Relaxed structures: Fm-3m LiF(100) on Pnnm FeP2(101)

4 cells of LiF(100) on 1 of FeP2(101), with [01-1] along [10-1]; the film is strained by +0.2% and +0.1% in the plane and +0.1% along its normal. The learned potential PET-MAD placed the film on the substrate, for up to three pairs of terminations. DFT then relaxed up to 6 Å on each side of the interface, with the rest of the substrate held and the rest of the film rigid, and the same atoms of each slab alone.

The interface (36 F, 20 Fe, 36 Li and 40 P atoms), relaxed in r2SCAN+rVV10:
132
Lattice="5.6158 0 0 0 5.6211 0 0 0 53.76" pbc="T T F"
P 5.399 3.595 6.84
P 2.589 4.847 6.838
Fe 3.391 2.865 7.185
Fe 0.584 5.574 7.182
P 4.145 0.76 7.322
P 1.336 2.056 7.322
P 4.111 3.536 9.08
P 1.305 4.899 9.077
Fe 4.841 0.008 9.488
Fe 2.03 2.805 9.486
P 2.793 0.748 9.866
P 5.598 2.064 9.867
P 2.808 3.545 11.425
P 0 4.886 11.425
Fe 3.544 0 11.83
Fe 0.736 2.811 11.83
P 1.471 0.735 12.236
P 4.279 2.076 12.236
P 1.499 3.545 13.799
P 4.307 4.886 13.799
Fe 2.235 0 14.204
Fe 5.043 2.811 14.204
P 0.163 0.735 14.61
P 2.971 2.076 14.61
P 0.191 3.545 16.173
P 2.999 4.886 16.173
Fe 0.927 0 16.578
Fe 3.735 2.811 16.578
P 4.47 0.735 16.984
P 1.662 2.076 16.984
P 4.498 3.545 18.547
P 1.69 4.886 18.547
Fe 5.234 0 18.952
Fe 2.426 2.811 18.952
P 3.162 0.735 19.358
P 0.354 2.076 19.358
P 3.19 3.545 20.921
P 0.382 4.886 20.921
Fe 3.925 0 21.326
Fe 1.117 2.811 21.326
P 1.853 0.735 21.732
P 4.661 2.076 21.732
P 1.881 3.545 23.295
P 4.689 4.886 23.295
Fe 2.617 0 23.7
Fe 5.425 2.811 23.7
P 0.551 0.732 24.102
P 3.36 2.08 24.108
P 0.566 3.551 25.665
P 3.367 4.877 25.671
Fe 4.128 2.822 26.082
Fe 1.305 5.611 26.078
P 4.845 0.737 26.466
P 2.038 2.073 26.454
P 4.807 3.571 28.177
P 2.004 4.863 28.151
Fe 5.561 0.063 28.421
Fe 2.749 2.75 28.386
P 3.532 0.784 28.687
P 0.74 2.054 28.698
F 0.153 2.758 31.443
F 2.971 2.769 31.445
Li 1.57 4.152 31.437
Li 4.365 4.158 31.441
F 0.164 5.551 31.356
F 2.968 5.564 31.431
Li 1.586 1.351 31.461
Li 4.383 1.361 31.464
F 1.563 1.343 33.413
F 4.381 1.343 33.415
Li 0.164 2.76 33.419
Li 2.973 2.763 33.413
F 1.562 4.167 33.418
F 4.38 4.168 33.42
Li 0.164 5.559 33.409
Li 2.973 5.562 33.417
Li 1.569 1.349 35.399
Li 4.379 1.349 35.399
F 0.166 2.755 35.402
F 2.973 2.755 35.395
Li 1.569 4.163 35.4
Li 4.379 4.163 35.4
F 0.167 5.567 35.4
F 2.974 5.567 35.404
F 1.573 1.351 37.388
F 4.381 1.351 37.388
Li 0.169 2.756 37.388
Li 2.977 2.756 37.388
F 1.573 4.161 37.388
F 4.381 4.161 37.388
Li 0.169 5.567 37.388
Li 2.977 5.567 37.388
Li 1.573 1.351 39.374
Li 4.381 1.351 39.374
F 0.169 2.756 39.374
F 2.977 2.756 39.374
Li 1.573 4.161 39.374
Li 4.381 4.161 39.374
F 0.169 5.567 39.374
F 2.977 5.567 39.374
F 1.573 1.351 41.359
F 4.381 1.351 41.359
Li 0.169 2.756 41.359
Li 2.977 2.756 41.359
F 1.573 4.161 41.359
F 4.381 4.161 41.359
Li 0.169 5.567 41.359
Li 2.977 5.567 41.359
Li 1.573 1.351 43.345
Li 4.381 1.351 43.345
F 0.169 2.756 43.345
F 2.977 2.756 43.345
Li 1.573 4.161 43.345
Li 4.381 4.161 43.345
F 0.169 5.567 43.345
F 2.977 5.567 43.345
F 1.575 1.35 45.332
F 4.383 1.35 45.332
Li 0.173 2.758 45.343
Li 2.981 2.758 45.343
F 1.575 4.161 45.332
F 4.383 4.161 45.332
Li 0.173 5.568 45.343
Li 2.981 5.568 45.343
Li 1.574 1.349 47.275
Li 4.382 1.349 47.275
Li 1.574 4.159 47.275
Li 4.382 4.159 47.275
F 0.173 2.756 47.357
F 2.981 2.756 47.357
F 0.173 5.566 47.357
F 2.981 5.566 47.357

The strained slab of Fm-3m LiF(100) alone (36 F and 36 Li atoms), relaxed in r2SCAN+rVV10:
72
Lattice="5.6158 0 0 0 5.6211 0 0 0 30.24" pbc="T T F"
Li 1.61 1.366 7.209
Li 4.417 1.367 7.211
F 0.207 2.774 7.151
F 3.015 2.774 7.151
Li 1.61 4.177 7.21
Li 4.418 4.179 7.21
F 0.207 5.584 7.151
F 3.015 5.585 7.151
Li 0.204 2.772 9.147
Li 3.012 2.773 9.149
F 1.611 1.369 9.161
F 4.419 1.369 9.161
F 1.611 4.179 9.161
F 4.418 4.179 9.161
Li 0.205 5.584 9.15
Li 3.012 5.583 9.15
Li 1.609 1.369 11.147
Li 4.416 1.369 11.148
F 0.206 2.775 11.147
F 3.014 2.774 11.147
Li 1.607 4.179 11.147
Li 4.416 4.179 11.147
F 0.206 5.585 11.147
F 3.014 5.585 11.147
F 1.609 1.37 13.136
F 4.417 1.37 13.136
Li 0.205 2.775 13.136
Li 3.013 2.775 13.136
F 1.609 4.18 13.136
F 4.417 4.18 13.136
Li 0.205 5.585 13.136
Li 3.013 5.585 13.136
Li 1.609 1.37 15.121
Li 4.417 1.37 15.121
F 0.205 2.775 15.121
F 3.013 2.775 15.121
Li 1.609 4.18 15.121
Li 4.417 4.18 15.121
F 0.205 5.585 15.121
F 3.013 5.585 15.121
F 1.609 1.37 17.107
F 4.417 1.37 17.107
Li 0.205 2.775 17.107
Li 3.013 2.775 17.107
F 1.609 4.18 17.107
F 4.417 4.18 17.107
Li 0.205 5.585 17.107
Li 3.013 5.585 17.107
Li 1.609 1.37 19.093
Li 4.417 1.37 19.093
F 0.205 2.775 19.093
F 3.013 2.775 19.093
Li 1.609 4.18 19.093
Li 4.417 4.18 19.093
F 0.205 5.585 19.093
F 3.013 5.585 19.093
F 1.612 1.369 21.079
F 4.42 1.369 21.079
Li 0.21 2.776 21.09
Li 3.018 2.776 21.09
F 1.612 4.18 21.079
F 4.42 4.18 21.079
Li 0.21 5.587 21.09
Li 3.018 5.587 21.09
Li 1.611 1.367 23.022
Li 4.419 1.367 23.022
Li 1.611 4.178 23.022
Li 4.419 4.178 23.022
F 0.21 2.774 23.104
F 3.018 2.774 23.104
F 0.21 5.585 23.104
F 3.018 5.585 23.104
